Relaxed structures from a DFT study of a free-standing (01-12) film of 6 cation layers cut from α (corundum, R-3c) Al2O3; indexed on a 4.8 × 4.8 × 13.0 Å cell, bare

They can include metastable forms, forms that only their symmetry keeps from distorting, and reference structures, such as a clean host or a free molecule. Many lattices were held, and may come from another functional. Learned potentials proposed many of the starting structures, and made any amorphous part.

A film (12 Al and 18 O atoms), relaxed in r2SCAN+rVV10:
30
Lattice="4.7496 0 0 0 5.1177 0 0 0 23" pbc="T T F"
O 3.983 0.387 7.003
O 3.136 2.946 7.003
Al 4.613 2.054 7.41
Al 2.506 4.613 7.41
O 1.442 0.97 7.924
O 0.927 3.529 7.924
Al 2.357 2.411 8.689
Al 0.012 4.97 8.689
O 4.014 1.669 9.138
O 3.105 4.228 9.138
O 1.634 2.495 10.415
O 0.735 5.054 10.415
Al 4.745 1.724 10.807
Al 2.374 4.282 10.807
O 3.297 0.607 11.5
O 3.822 3.165 11.5
Al 2.374 2.048 12.192
Al 4.745 4.607 12.192
O 0.735 1.277 12.584
O 1.634 3.835 12.584
O 3.105 2.103 13.862
O 4.014 4.662 13.862
Al 0.012 1.361 14.31
Al 2.357 3.92 14.31
O 1.442 0.243 15.075
O 0.927 2.802 15.075
Al 2.506 1.718 15.59
Al 4.613 4.277 15.59
O 3.983 0.826 15.997
O 3.136 3.385 15.997
